Relaxed crystal structures

RbInSe2 (I-42d), relaxed in r2SCAN+rVV10:
{"group": "I-42d", "cell": {"a": 7.764, "c": 8.782}, "sites": [["In", "4a", 0, 0, 0], ["Rb", "4b", 0, 0, 0.5], ["Se", "8d", 0.1697, 0.25, 0.125]]}

RbAlTe2 (I-4m2), relaxed in r2SCAN+rVV10:
{"group": "I-4m2", "cell": {"a": 4.227, "c": 15.273}, "sites": [["Rb", "2a", 0, 0, 0], ["Al", "2c", 0, 0.5, 0.25], ["Te", "4e", 0, 0, 0.3541]]}

RbInS2 (I-42d), relaxed in r2SCAN+rVV10:
{"group": "I-42d", "cell": {"a": 7.416, "c": 8.56}, "sites": [["In", "4a", 0, 0, 0], ["Rb", "4b", 0, 0, 0.5], ["S", "8d", 0.1655, 0.25, 0.125]]}

RbPN2 (I-42d), relaxed in r2SCAN:
{"group": "I-42d", "cell": {"a": 5.29, "c": 7.472}, "sites": [["P", "4a", 0, 0, 0], ["Rb", "4b", 0, 0, 0.5], ["N", "8d", 0.0154, 0.25, 0.125]]}

RbInSe2 (P41212), relaxed in r2SCAN+rVV10:
{"group": "P4_12_12", "cell": {"a": 6.841, "c": 11.436}, "sites": [["In", "4a", 0.3041, 0.3041, 0], ["Rb", "4a", 0.7678, 0.7678, 0], ["Se", "8b", 0.229, 0.1809, 0.208]]}

RbInO2 (P63/mmc), relaxed in r2SCAN+rVV10:
{"group": "P6_3/mmc", "cell": {"a": 3.332, "c": 12.725}, "sites": [["In", "2a", 0, 0, 0], ["Rb", "2d", "1/3", "2/3", 0.75], ["O", "4f", "1/3", "2/3", 0.0881]]}

RbGaSe2 (I4/mcm), relaxed in r2SCAN:
{"group": "I4/mcm", "cell": {"a": 8.312, "c": 6.597}, "sites": [["Rb", "4a", 0, 0, 0.25], ["Ga", "4b", 0, 0.5, 0.25], ["Se", "8h", 0.1536, 0.6536, 0]]}
